Relaxed structures from a DFT study of SiH2(NEt2)2 adsorbed on bare Ge(100), with buckled dimers (p(2×2))

They can include metastable forms and reference structures, such as a clean host or a free molecule. Learned potentials proposed many of the starting structures, and made any amorphous part.

A slab (C8Ge112H54N2Si), relaxed in r2SCAN+rVV10 with the first 64 atoms held:
177
Lattice="15.9997 0 0 0 15.9997 0 0 0 34" pbc="T T F"
H 0.804 2.013 5
H 3.196 1.987 5
H 4.804 1.987 5
H 7.196 2.013 5
H 8.804 2.013 5
H 11.196 1.987 5
H 12.804 1.987 5
H 15.196 2.013 5
H 0.8 6.009 5.007
H 3.2 5.991 5.007
H 4.8 5.991 5.007
H 7.199 6.009 5.007
H 8.8 6.009 5.007
H 11.199 5.991 5.007
H 12.8 5.991 5.007
H 15.199 6.009 5.007
H 0.804 10.013 5
H 3.196 9.987 5
H 4.804 9.987 5
H 7.196 10.013 5
H 8.804 10.013 5
H 11.196 9.987 5
H 12.804 9.987 5
H 15.196 10.013 5
H 0.8 14.009 5.007
H 3.2 13.991 5.007
H 4.8 13.991 5.007
H 7.199 14.009 5.007
H 8.8 14.009 5.007
H 11.199 13.991 5.007
H 12.8 13.991 5.007
H 15.199 14.009 5.007
Ge 2 2 5.938
Ge 6 2 5.938
Ge 10 2 5.938
Ge 14 2 5.938
Ge 2 6 5.938
Ge 6 6 5.938
Ge 10 6 5.938
Ge 14 6 5.938
Ge 2 10 5.938
Ge 6 10 5.938
Ge 10 10 5.938
Ge 14 10 5.938
Ge 2 14 5.938
Ge 6 14 5.938
Ge 10 14 5.938
Ge 14 14 5.938
Ge 2 0 7.353
Ge 6 0 7.353
Ge 10 0 7.353
Ge 14 0 7.353
Ge 2 4 7.353
Ge 6 4 7.353
Ge 10 4 7.353
Ge 14 4 7.353
Ge 2 8 7.353
Ge 6 8 7.353
Ge 10 8 7.353
Ge 14 8 7.353
Ge 2 12 7.353
Ge 6 12 7.353
Ge 10 12 7.353
Ge 14 12 7.353
Ge 0.001 0.011 8.763
Ge 7.999 0.015 8.763
Ge 4 0.066 8.759
Ge 12.004 0.068 8.754
Ge -0.001 3.93 8.754
Ge 8.001 3.945 8.763
Ge 3.998 3.99 8.757
Ge 12.001 4.002 8.762
Ge -0.001 8.012 8.757
Ge 7.998 8.01 8.765
Ge 4.002 8.058 8.766
Ge 12 8.062 8.765
Ge -0.001 11.938 8.758
Ge 8 11.928 8.768
Ge 4.003 11.981 8.768
Ge 11.996 11.98 8.768
Ge 4.007 6.024 10.087
Ge 7.995 5.971 10.094
Ge 11.977 6.039 10.099
Ge 15.991 5.962 10.064
Ge 0.002 13.965 10.084
Ge 4.001 14.033 10.077
Ge 7.999 13.967 10.08
Ge 12.005 14.037 10.07
Ge 12.012 2.038 10.249
Ge 0.004 1.968 10.265
Ge 4 2.036 10.257
Ge 8.002 1.975 10.262
Ge 4.015 10.022 10.28
Ge 7.998 9.961 10.282
Ge 11.982 10.021 10.282
Ge 15.997 9.973 10.256
Ge 1.987 5.987 11.444
Ge 5.993 6.016 11.481
Ge 9.984 6.046 11.494
Ge 14 5.994 11.459
Ge 2.005 14.002 11.472
Ge 5.997 14.009 11.471
Ge 10.008 14.017 11.457
Ge 13.998 14.003 11.469
Ge 2.004 2.006 11.722
Ge 5.995 2.022 11.717
Ge 10.02 2.02 11.698
Ge 14.004 2.008 11.723
Ge 1.997 10.008 11.713
Ge 13.999 10.007 11.718
Ge 6.01 9.972 11.766
Ge 9.985 9.967 11.767
Ge 9.894 4.098 13.027
Ge 2.087 7.909 13.014
Ge 13.87 7.918 13.041
Ge 9.895 12.098 13.037
Ge 5.859 15.939 13.05
Ge 10.158 15.944 13.04
Ge 1.878 4.094 13.055
Ge 6.153 4.096 13.065
Ge 14.146 4.09 13.067
Ge 5.891 7.858 13.091
Ge 10.049 7.877 13.138
Ge 1.884 12.087 13.065
Ge 6.141 12.094 13.065
Ge 14.138 12.087 13.065
Ge 2.137 15.921 13.062
Ge 13.878 15.92 13.06
Ge 4.011 4.992 13.83
Ge 12.014 4.994 13.83
Ge 15.981 7.011 13.845
Ge 0.009 15.02 13.846
Ge 8.013 15.089 13.801
Ge 4.014 12.985 13.863
Ge 12.013 12.992 13.851
Ge 7.948 7.053 14.247
Ge 3.931 7.377 14.607
Ge 12.024 7.373 14.637
Ge 8.036 12.723 14.604
Ge 8.05 4.501 14.675
Ge 0.014 4.62 14.679
Ge 0.011 12.631 14.672
Ge 4.006 15.386 14.678
Ge 12.006 15.388 14.672
H 7.139 9.836 14.85
H 9.452 9.911 15.844
Si 8.007 9.658 16.03
N 7.917 7.829 16.237
H 6.116 5.546 16.275
H 9.982 7.515 16.335
H 5.832 8.005 16.378
H 5.454 10.259 16.599
H 5.895 12.736 16.58
H 9.018 6.141 16.845
C 9.104 7.229 16.92
C 6.633 7.542 16.962
C 6.29 6.089 17.204
N 7.377 10.526 17.347
C 5.931 10.752 17.452
C 5.514 12.216 17.462
H 4.425 12.285 17.462
H 7.06 5.56 17.768
H 5.364 6.055 17.781
H 6.676 8.076 17.916
H 9.262 11.004 18.073
H 8.133 12.336 18.104
H 5.536 10.253 18.348
C 8.22 11.257 18.288
H 5.875 12.745 18.346
C 9.3 7.648 18.365
H 9.422 8.728 18.461
H 10.212 7.18 18.738
H 8.478 7.335 19.009
C 7.906 10.956 19.747
H 7.99 9.888 19.957
H 6.897 11.272 20.012
H 8.6 11.49 20.397

A slab (C8Ge112H54N2Si), relaxed in r2SCAN+rVV10 with the first 64 atoms held:
177
Lattice="15.9997 0 0 0 15.9997 0 0 0 34" pbc="T T F"
H 0.804 2.013 5
H 3.196 1.987 5
H 4.804 1.987 5
H 7.196 2.013 5
H 8.804 2.013 5
H 11.196 1.987 5
H 12.804 1.987 5
H 15.196 2.013 5
H 0.8 6.009 5.007
H 3.2 5.991 5.007
H 4.8 5.991 5.007
H 7.199 6.009 5.007
H 8.8 6.009 5.007
H 11.199 5.991 5.007
H 12.8 5.991 5.007
H 15.199 6.009 5.007
H 0.804 10.013 5
H 3.196 9.987 5
H 4.804 9.987 5
H 7.196 10.013 5
H 8.804 10.013 5
H 11.196 9.987 5
H 12.804 9.987 5
H 15.196 10.013 5
H 0.8 14.009 5.007
H 3.2 13.991 5.007
H 4.8 13.991 5.007
H 7.199 14.009 5.007
H 8.8 14.009 5.007
H 11.199 13.991 5.007
H 12.8 13.991 5.007
H 15.199 14.009 5.007
Ge 2 2 5.938
Ge 6 2 5.938
Ge 10 2 5.938
Ge 14 2 5.938
Ge 2 6 5.938
Ge 6 6 5.938
Ge 10 6 5.938
Ge 14 6 5.938
Ge 2 10 5.938
Ge 6 10 5.938
Ge 10 10 5.938
Ge 14 10 5.938
Ge 2 14 5.938
Ge 6 14 5.938
Ge 10 14 5.938
Ge 14 14 5.938
Ge 2 0 7.353
Ge 6 0 7.353
Ge 10 0 7.353
Ge 14 0 7.353
Ge 2 4 7.353
Ge 6 4 7.353
Ge 10 4 7.353
Ge 14 4 7.353
Ge 2 8 7.353
Ge 6 8 7.353
Ge 10 8 7.353
Ge 14 8 7.353
Ge 2 12 7.353
Ge 6 12 7.353
Ge 10 12 7.353
Ge 14 12 7.353
Ge 0.001 0.005 8.764
Ge 7.998 0.005 8.761
Ge 12.001 0.05 8.755
Ge 4.001 0.061 8.76
Ge 0 3.94 8.762
Ge 7.999 3.938 8.76
Ge 4.001 3.984 8.765
Ge 12.002 3.99 8.765
Ge 8.001 8.02 8.765
Ge 15.998 8.025 8.766
Ge 4.001 8.066 8.759
Ge 12 8.074 8.762
Ge -0.001 11.943 8.768
Ge 7.998 11.941 8.763
Ge 4 11.986 8.761
Ge 12.002 11.98 8.76
Ge 0.003 5.975 10.078
Ge 4.006 6.034 10.077
Ge 8.003 5.969 10.079
Ge 12.005 6.039 10.079
Ge 4.001 14.031 10.082
Ge 8.009 13.97 10.093
Ge 12.008 14.024 10.075
Ge 15.989 13.972 10.102
Ge 0.006 1.967 10.259
Ge 4.002 2.023 10.268
Ge 7.994 1.966 10.257
Ge 12.003 2.018 10.252
Ge 3.996 10.029 10.268
Ge 8.008 9.977 10.274
Ge 11.998 10.03 10.281
Ge 15.978 9.98 10.283
Ge 2.005 6.001 11.461
Ge 6.004 5.997 11.471
Ge 10.004 6.004 11.467
Ge 14.006 6.012 11.47
Ge 10.016 13.927 11.453
Ge 13.987 13.934 11.478
Ge 2.005 13.988 11.473
Ge 5.999 13.987 11.472
Ge 2.001 1.985 11.728
Ge 6.003 1.99 11.732
Ge 10.003 2.006 11.705
Ge 14 2.01 11.714
Ge 1.993 9.993 11.724
Ge 5.999 9.997 11.724
Ge 9.995 10.041 11.746
Ge 13.989 10.046 11.765
Ge 1.88 4.081 13.044
Ge 10.113 7.93 13.045
Ge 10.027 15.88 12.988
Ge 13.99 15.896 13.026
Ge 6.128 4.081 13.065
Ge 9.868 4.09 13.056
Ge 14.122 4.101 13.054
Ge 2.113 7.906 13.061
Ge 5.859 7.913 13.066
Ge 13.849 7.931 13.066
Ge 1.869 12.073 13.07
Ge 6.127 12.076 13.073
Ge 10.037 12.12 13.099
Ge 13.942 12.127 13.128
Ge 2.149 15.899 13.074
Ge 5.855 15.902 13.071
Ge 4 4.982 13.849
Ge 7.993 7.021 13.846
Ge 15.976 7.017 13.849
Ge 7.948 14.922 13.84
Ge 11.99 4.991 13.876
Ge 3.997 12.969 13.862
Ge 0.061 14.919 13.864
Ge 12.007 14.986 14.204
H 12.518 1.956 14.534
Ge 0.014 4.616 14.646
Ge 8.053 12.563 14.619
Ge 15.952 12.553 14.626
Ge 7.999 4.627 14.668
Ge 3.986 7.371 14.674
Ge 11.966 7.4 14.672
Ge 11.968 12.454 14.674
Ge 4.003 15.365 14.69
H 10.117 1.827 15.309
Si 11.555 1.79 15.638
N 11.87 0.027 16.071
H 9.881 15.396 16.101
H 13.921 0.413 16.173
H 13.342 5.31 16.353
H 13.731 13.904 16.43
H 13.924 2.89 16.468
N 11.871 2.977 16.821
C 10.742 15.34 16.773
C 13.164 15.967 16.829
H 10.996 14.28 16.858
H 9.847 3.226 17.239
C 13.244 3.322 17.211
C 13.515 4.812 17.311
C 13.611 14.59 17.27
H 10.782 4.694 17.352
C 10.802 3.624 17.592
H 14.558 4.971 17.585
H 13.073 0.622 17.701
H 14.581 14.682 17.761
H 10.019 0.948 18.037
H 12.919 14.136 17.98
H 12.889 5.303 18.057
C 10.375 15.92 18.124
H 13.493 2.848 18.171
H 9.566 15.326 18.552
H 11.209 15.9 18.826
C 10.919 3.449 19.101
H 10.965 2.398 19.385
H 11.807 3.942 19.497
H 10.051 3.896 19.588

A slab (C8Ge112H54N2Si), relaxed in r2SCAN+rVV10 with the first 64 atoms held:
177
Lattice="15.9997 0 0 0 15.9997 0 0 0 34" pbc="T T F"
H 0.804 2.013 5
H 3.196 1.987 5
H 4.804 1.987 5
H 7.196 2.013 5
H 8.804 2.013 5
H 11.196 1.987 5
H 12.804 1.987 5
H 15.196 2.013 5
H 0.8 6.009 5.007
H 3.2 5.991 5.007
H 4.8 5.991 5.007
H 7.199 6.009 5.007
H 8.8 6.009 5.007
H 11.199 5.991 5.007
H 12.8 5.991 5.007
H 15.199 6.009 5.007
H 0.804 10.013 5
H 3.196 9.987 5
H 4.804 9.987 5
H 7.196 10.013 5
H 8.804 10.013 5
H 11.196 9.987 5
H 12.804 9.987 5
H 15.196 10.013 5
H 0.8 14.009 5.007
H 3.2 13.991 5.007
H 4.8 13.991 5.007
H 7.199 14.009 5.007
H 8.8 14.009 5.007
H 11.199 13.991 5.007
H 12.8 13.991 5.007
H 15.199 14.009 5.007
Ge 2 2 5.938
Ge 6 2 5.938
Ge 10 2 5.938
Ge 14 2 5.938
Ge 2 6 5.938
Ge 6 6 5.938
Ge 10 6 5.938
Ge 14 6 5.938
Ge 2 10 5.938
Ge 6 10 5.938
Ge 10 10 5.938
Ge 14 10 5.938
Ge 2 14 5.938
Ge 6 14 5.938
Ge 10 14 5.938
Ge 14 14 5.938
Ge 2 0 7.353
Ge 6 0 7.353
Ge 10 0 7.353
Ge 14 0 7.353
Ge 2 4 7.353
Ge 6 4 7.353
Ge 10 4 7.353
Ge 14 4 7.353
Ge 2 8 7.353
Ge 6 8 7.353
Ge 10 8 7.353
Ge 14 8 7.353
Ge 2 12 7.353
Ge 6 12 7.353
Ge 10 12 7.353
Ge 14 12 7.353
Ge 0.001 0.012 8.758
Ge 8.002 0.01 8.766
Ge 4 0.062 8.765
Ge 11.998 0.058 8.767
Ge 0.001 3.937 8.758
Ge 8 3.928 8.768
Ge 4.003 3.98 8.769
Ge 11.997 3.98 8.768
Ge 0 8.01 8.763
Ge 8.001 8.014 8.763
Ge 3.996 8.067 8.754
Ge 12 8.065 8.759
Ge 0.002 11.929 8.754
Ge 7.999 11.945 8.763
Ge 3.999 12.001 8.762
Ge 12.002 11.989 8.757
Ge 3.995 6.036 10.071
Ge 8 5.966 10.08
Ge 11.998 6.032 10.078
Ge 15.997 5.965 10.084
Ge 0.009 13.962 10.065
Ge 4.022 14.039 10.099
Ge 8.005 13.971 10.095
Ge 11.993 14.023 10.086
Ge 3.987 10.037 10.248
Ge 0.003 1.973 10.257
Ge 4.018 2.021 10.284
Ge 8.002 1.961 10.283
Ge 11.984 2.022 10.281
Ge 7.998 9.975 10.262
Ge 12 10.035 10.256
Ge 15.996 9.968 10.265
Ge 14.013 13.985 11.444
Ge 2.001 6.002 11.469
Ge 5.992 6.015 11.459
Ge 10.001 6.008 11.471
Ge 13.994 6.001 11.473
Ge 2 13.993 11.46
Ge 6.015 14.045 11.494
Ge 10.007 14.014 11.481
Ge 2.001 2.006 11.719
Ge 14.003 2.008 11.713
Ge 1.995 10.007 11.722
Ge 5.979 10.019 11.697
Ge 10.005 10.021 11.715
Ge 13.996 10.005 11.721
Ge 6.015 1.966 11.769
Ge 9.99 1.971 11.768
Ge 6.107 4.097 13.04
Ge 5.841 7.944 13.04
Ge 10.14 7.939 13.049
Ge 6.104 12.096 13.025
Ge 2.13 15.917 13.043
Ge 13.913 15.907 13.014
Ge 1.862 4.087 13.066
Ge 9.857 4.095 13.067
Ge 14.116 4.086 13.067
Ge 2.121 7.92 13.059
Ge 13.862 7.921 13.061
Ge 1.853 12.089 13.068
Ge 9.845 12.093 13.064
Ge 14.122 12.093 13.055
Ge 5.952 15.875 13.139
Ge 10.109 15.855 13.092
Ge 15.991 7.02 13.847
Ge 7.986 7.091 13.802
Ge 3.984 12.993 13.83
Ge 11.988 12.989 13.829
Ge 0.019 15.009 13.845
Ge 3.987 4.992 13.851
Ge 11.986 4.986 13.863
Ge 8.051 15.043 14.246
Ge 7.965 4.726 14.61
Ge 3.977 15.372 14.638
Ge 12.069 15.374 14.607
Ge 15.989 4.631 14.673
Ge 3.993 7.387 14.672
Ge 11.994 7.387 14.677
Ge 7.947 12.493 14.673
Ge 15.985 12.619 14.679
H 8.759 1.829 14.779
H 6.537 1.915 15.949
Si 7.989 1.65 16.025
N 8.084 15.818 16.234
H 10.574 2.276 16.347
H 9.886 13.532 16.271
H 6.017 15.519 16.348
H 10.17 15.991 16.377
H 10.157 4.756 16.53
H 6.973 14.134 16.839
C 6.897 15.221 16.922
C 9.367 15.529 16.959
H 11.704 4.236 17.226
C 9.707 14.075 17.201
N 8.732 2.513 17.283
C 10.184 2.719 17.27
C 10.618 4.176 17.332
H 8.934 13.546 17.759
H 10.63 14.04 17.782
H 9.326 0.063 17.912
H 10.654 2.162 18.092
H 6.922 2.98 18.184
H 8.082 4.284 18.208
C 7.983 3.198 18.331
H 10.358 4.648 18.281
C 6.719 15.631 18.372
H 6.628 0.713 18.481
H 5.797 15.184 18.747
H 7.536 15.288 19.009
C 8.402 2.799 19.74
H 8.3 1.723 19.892
H 9.44 3.069 19.939
H 7.781 3.31 20.477

A slab (C8Ge112H54N2Si), relaxed in r2SCAN+rVV10 with the first 64 atoms held:
177
Lattice="15.9997 0 0 0 15.9997 0 0 0 34" pbc="T T F"
H 0.804 2.013 5
H 3.196 1.987 5
H 4.804 1.987 5
H 7.196 2.013 5
H 8.804 2.013 5
H 11.196 1.987 5
H 12.804 1.987 5
H 15.196 2.013 5
H 0.8 6.009 5.007
H 3.2 5.991 5.007
H 4.8 5.991 5.007
H 7.199 6.009 5.007
H 8.8 6.009 5.007
H 11.199 5.991 5.007
H 12.8 5.991 5.007
H 15.199 6.009 5.007
H 0.804 10.013 5
H 3.196 9.987 5
H 4.804 9.987 5
H 7.196 10.013 5
H 8.804 10.013 5
H 11.196 9.987 5
H 12.804 9.987 5
H 15.196 10.013 5
H 0.8 14.009 5.007
H 3.2 13.991 5.007
H 4.8 13.991 5.007
H 7.199 14.009 5.007
H 8.8 14.009 5.007
H 11.199 13.991 5.007
H 12.8 13.991 5.007
H 15.199 14.009 5.007
Ge 2 2 5.938
Ge 6 2 5.938
Ge 10 2 5.938
Ge 14 2 5.938
Ge 2 6 5.938
Ge 6 6 5.938
Ge 10 6 5.938
Ge 14 6 5.938
Ge 2 10 5.938
Ge 6 10 5.938
Ge 10 10 5.938
Ge 14 10 5.938
Ge 2 14 5.938
Ge 6 14 5.938
Ge 10 14 5.938
Ge 14 14 5.938
Ge 2 0 7.353
Ge 6 0 7.353
Ge 10 0 7.353
Ge 14 0 7.353
Ge 2 4 7.353
Ge 6 4 7.353
Ge 10 4 7.353
Ge 14 4 7.353
Ge 2 8 7.353
Ge 6 8 7.353
Ge 10 8 7.353
Ge 14 8 7.353
Ge 2 12 7.353
Ge 6 12 7.353
Ge 10 12 7.353
Ge 14 12 7.353
Ge -0.001 0.014 8.765
Ge 8.002 0.014 8.767
Ge 4 0.07 8.762
Ge 11.999 0.068 8.765
Ge -0.001 3.941 8.766
Ge 8.002 3.939 8.768
Ge 4 3.992 8.76
Ge 11.999 3.989 8.763
Ge 0.003 8.01 8.758
Ge 8 8.004 8.763
Ge 4 8.073 8.755
Ge 11.998 8.058 8.76
Ge 0 11.933 8.761
Ge 8 11.931 8.762
Ge 4 11.996 8.761
Ge 12 11.983 8.757
Ge -0.001 5.976 10.088
Ge 4.002 6.041 10.068
Ge 8.014 5.968 10.1
Ge 11.997 6.03 10.085
Ge 0.001 13.966 10.081
Ge 4.001 14.041 10.085
Ge 8.002 13.964 10.082
Ge 12.002 14.027 10.073
Ge 3.999 2.036 10.268
Ge 8.008 1.971 10.277
Ge 11.999 2.034 10.276
Ge 15.992 1.972 10.272
Ge 0 9.963 10.261
Ge 4 10.04 10.258
Ge 7.999 9.96 10.262
Ge 11.998 10.027 10.258
Ge 2.012 6.014 11.462
Ge 5.993 6.014 11.46
Ge 10.011 5.974 11.495
Ge 13.999 5.995 11.464
Ge 1.999 14.005 11.474
Ge 6.003 14.006 11.476
Ge 10.008 13.982 11.465
Ge 13.997 13.986 11.466
Ge 1.996 2.006 11.727
Ge 6 2.003 11.728
Ge 13.996 2.005 11.744
Ge 2.004 10.005 11.717
Ge 5.995 10.004 11.719
Ge 10 9.971 11.718
Ge 13.997 9.978 11.714
Ge 10.005 2.003 11.752
Ge 6.111 4.1 13.049
Ge 14.109 4.122 13.043
Ge 9.856 12.055 13.049
Ge 14.134 12.06 13.046
Ge 1.869 4.098 13.054
Ge 9.884 4.097 13.093
Ge 2.142 7.927 13.057
Ge 5.857 7.924 13.058
Ge 10.156 7.899 13.075
Ge 13.842 7.904 13.063
Ge 1.868 12.085 13.062
Ge 6.123 12.087 13.063
Ge 2.125 15.919 13.07
Ge 5.871 15.92 13.075
Ge 10.136 15.89 13.055
Ge 13.863 15.894 13.057
Ge 7.999 7.039 13.808
Ge 15.997 7.044 13.798
Ge 11.993 12.922 13.822
Ge 15.995 15.002 13.849
Ge 3.99 4.995 13.854
Ge 3.994 12.986 13.854
Ge 8 15.006 13.852
Ge 12.008 4.916 14.077
Ge 7.969 4.681 14.634
Ge 15.993 4.688 14.62
Ge 3.999 7.391 14.683
Ge 12.004 7.413 14.745
Ge 7.999 12.613 14.673
Ge 15.993 12.609 14.673
Ge 11.998 15.295 14.659
Ge 3.995 15.377 14.681
H 12.752 1.973 14.906
H 15.131 1.835 15.37
H 9.31 1.31 15.581
H 12.179 4.12 15.745
Si 12.582 2.639 16.218
H 9.977 3.597 16.346
H 7.977 2.166 16.374
C 8.959 1.717 16.534
C 15.225 1.847 16.462
H 0.309 15.979 16.587
H 0.124 2.434 16.677
H 14.539 15.801 16.653
C 15.383 0.421 16.971
N 14.061 2.527 17.029
C 9.934 2.765 17.053
H 8.84 0.887 17.233
N 11.289 2.262 17.251
H 10.933 0.265 17.835
H 14.381 5.182 17.788
H 15.945 4.378 17.878
H 9.559 3.189 17.991
H 15.439 0.382 18.061
C 11.426 1.166 18.219
H 12.487 0.921 18.294
C 14.963 4.447 18.347
C 14.252 3.101 18.362
H 13.27 3.212 18.829
H 14.809 2.385 18.977
H 15.097 4.815 19.366
C 10.879 1.503 19.598
H 9.796 1.631 19.589
H 11.325 2.42 19.988
H 11.106 0.69 20.289

A slab (C8Ge112H54N2Si), relaxed in r2SCAN+rVV10 with the first 64 atoms held:
177
Lattice="15.9997 0 0 0 15.9997 0 0 0 34" pbc="T T F"
H 0.804 2.013 5
H 3.196 1.987 5
H 4.804 1.987 5
H 7.196 2.013 5
H 8.804 2.013 5
H 11.196 1.987 5
H 12.804 1.987 5
H 15.196 2.013 5
H 0.8 6.009 5.007
H 3.2 5.991 5.007
H 4.8 5.991 5.007
H 7.199 6.009 5.007
H 8.8 6.009 5.007
H 11.199 5.991 5.007
H 12.8 5.991 5.007
H 15.199 6.009 5.007
H 0.804 10.013 5
H 3.196 9.987 5
H 4.804 9.987 5
H 7.196 10.013 5
H 8.804 10.013 5
H 11.196 9.987 5
H 12.804 9.987 5
H 15.196 10.013 5
H 0.8 14.009 5.007
H 3.2 13.991 5.007
H 4.8 13.991 5.007
H 7.199 14.009 5.007
H 8.8 14.009 5.007
H 11.199 13.991 5.007
H 12.8 13.991 5.007
H 15.199 14.009 5.007
Ge 2 2 5.938
Ge 6 2 5.938
Ge 10 2 5.938
Ge 14 2 5.938
Ge 2 6 5.938
Ge 6 6 5.938
Ge 10 6 5.938
Ge 14 6 5.938
Ge 2 10 5.938
Ge 6 10 5.938
Ge 10 10 5.938
Ge 14 10 5.938
Ge 2 14 5.938
Ge 6 14 5.938
Ge 10 14 5.938
Ge 14 14 5.938
Ge 2 0 7.353
Ge 6 0 7.353
Ge 10 0 7.353
Ge 14 0 7.353
Ge 2 4 7.353
Ge 6 4 7.353
Ge 10 4 7.353
Ge 14 4 7.353
Ge 2 8 7.353
Ge 6 8 7.353
Ge 10 8 7.353
Ge 14 8 7.353
Ge 2 12 7.353
Ge 6 12 7.353
Ge 10 12 7.353
Ge 14 12 7.353
Ge 4 0.044 8.76
Ge 8.002 0.001 8.762
Ge 15.996 0.01 8.758
Ge 11.999 0.065 8.763
Ge 8.004 3.938 8.754
Ge 15.998 3.938 8.757
Ge 4 3.985 8.761
Ge 12.001 3.991 8.766
Ge 8 8.021 8.764
Ge 15.998 8.021 8.761
Ge 4 8.069 8.763
Ge 12 8.067 8.763
Ge 0 11.943 8.766
Ge 8.002 11.937 8.764
Ge 3.998 11.98 8.761
Ge 11.999 11.992 8.767
Ge 4.004 6.032 10.074
Ge 8.008 5.97 10.07
Ge 12.003 6.037 10.088
Ge 15.993 5.972 10.069
Ge 0.005 13.978 10.091
Ge 3.997 14.015 10.088
Ge 7.985 13.963 10.095
Ge 11.992 14.038 10.093
Ge 8.015 1.968 10.247
Ge 4.004 2.016 10.251
Ge 12.002 2.031 10.27
Ge 15.993 1.967 10.255
Ge 0.007 9.975 10.274
Ge 3.999 10.03 10.279
Ge 7.988 9.975 10.279
Ge 11.996 10.032 10.272
Ge 1.993 5.997 11.444
Ge 6.012 5.993 11.455
Ge 9.999 5.999 11.472
Ge 14.006 6 11.476
Ge 5.989 13.93 11.474
Ge 1.999 13.96 11.469
Ge 9.989 13.996 11.485
Ge 13.999 13.997 11.474
Ge 1.998 2.007 11.701
Ge 6.015 1.999 11.69
Ge 10.001 1.998 11.729
Ge 14.003 2.001 11.732
Ge 1.998 10.019 11.746
Ge 9.994 10 11.733
Ge 14 9.997 11.727
Ge 5.995 10.019 11.755
Ge 1.865 4.09 13.033
Ge 6.152 4.076 13.035
Ge 2.135 7.901 13.036
Ge 5.882 7.904 13.049
Ge 2.014 15.909 13.023
Ge 5.977 15.893 12.983
Ge 9.875 4.085 13.066
Ge 14.14 4.086 13.073
Ge 10.13 7.911 13.07
Ge 13.881 7.913 13.073
Ge 1.921 12.118 13.076
Ge 6.06 12.101 13.114
Ge 9.856 12.08 13.083
Ge 14.114 12.082 13.067
Ge 10.144 15.917 13.08
Ge 13.849 15.914 13.072
Ge 4.011 4.962 13.789
Ge 12.006 4.985 13.853
Ge 0.014 7.015 13.862
Ge 8.003 7.006 13.857
Ge 11.986 12.983 13.858
Ge 8.041 14.974 13.863
Ge 15.938 14.958 13.87
Ge 3.976 12.623 14.346
Ge 3.989 15.131 14.272
Ge 4.005 7.322 14.627
Ge 0.02 4.614 14.681
Ge 7.998 4.608 14.678
Ge 12.005 7.373 14.677
Ge 0.002 12.583 14.659
Ge 7.977 12.595 14.69
Ge 11.998 15.374 14.689
H 4.16 2.27 14.896
H 1.552 9.868 15.421
H 2.324 0.874 15.903
C 3.963 2.268 15.973
N 4.064 15.756 16.029
H 6.086 0.43 16.183
H 3.302 3.109 16.203
H 5.823 14.699 16.314
C 3.307 0.952 16.378
C 1.357 9.47 16.422
H 4.912 2.433 16.487
H 1.888 8.519 16.513
H 0.285 9.274 16.506
C 5.403 15.668 16.605
H 4.162 9.133 16.683
Si 3.637 12.389 16.739
H 2.535 13.336 17.038
N 3.192 10.876 17.4
H 1.181 11.369 17.408
H 4.921 12.795 17.368
H 3.121 0.946 17.458
C 4.199 9.828 17.535
H 5.182 10.309 17.493
C 1.795 10.468 17.488
C 5.412 15.772 18.122
H 5.143 0.773 18.464
H 1.602 10.048 18.482
H 6.412 15.552 18.498
H 4.713 15.058 18.561
C 4.082 9.036 18.828
H 4.918 8.34 18.911
H 3.164 8.448 18.861
H 4.095 9.7 19.695

The free adsorbate (C8H22N2Si), relaxed in r2SCAN+rVV10:
33
C8H22N2Si
Si -0.194 0.248 -1.301
H -1.492 0.669 -1.899
H 0.854 0.119 -2.354
C 1.569 3.481 -1.075
C 1.729 2.1 -0.448
N 0.47 1.405 -0.229
C -0.285 1.816 0.948
C 0.187 1.145 2.233
H 1.114 3.398 -2.063
H 0.932 4.124 -0.465
H 2.537 3.976 -1.181
H 2.357 1.483 -1.096
H 2.265 2.188 0.506
H -0.238 2.906 1.056
H -1.342 1.577 0.787
H 1.245 1.34 2.414
H 0.046 0.065 2.168
H -0.373 1.515 3.095
C -2.609 -1.781 0.805
C -1.892 -1.853 -0.539
N -0.577 -1.232 -0.526
C 0.486 -2 0.11
C 1.014 -3.144 -0.75
H -2.769 -0.741 1.096
H -2.033 -2.267 1.595
H -3.581 -2.277 0.752
H -1.811 -2.9 -0.857
H -2.5 -1.353 -1.297
H 1.306 -1.313 0.346
H 0.139 -2.39 1.075
H 0.226 -3.861 -0.987
H 1.415 -2.76 -1.69
H 1.809 -3.683 -0.23
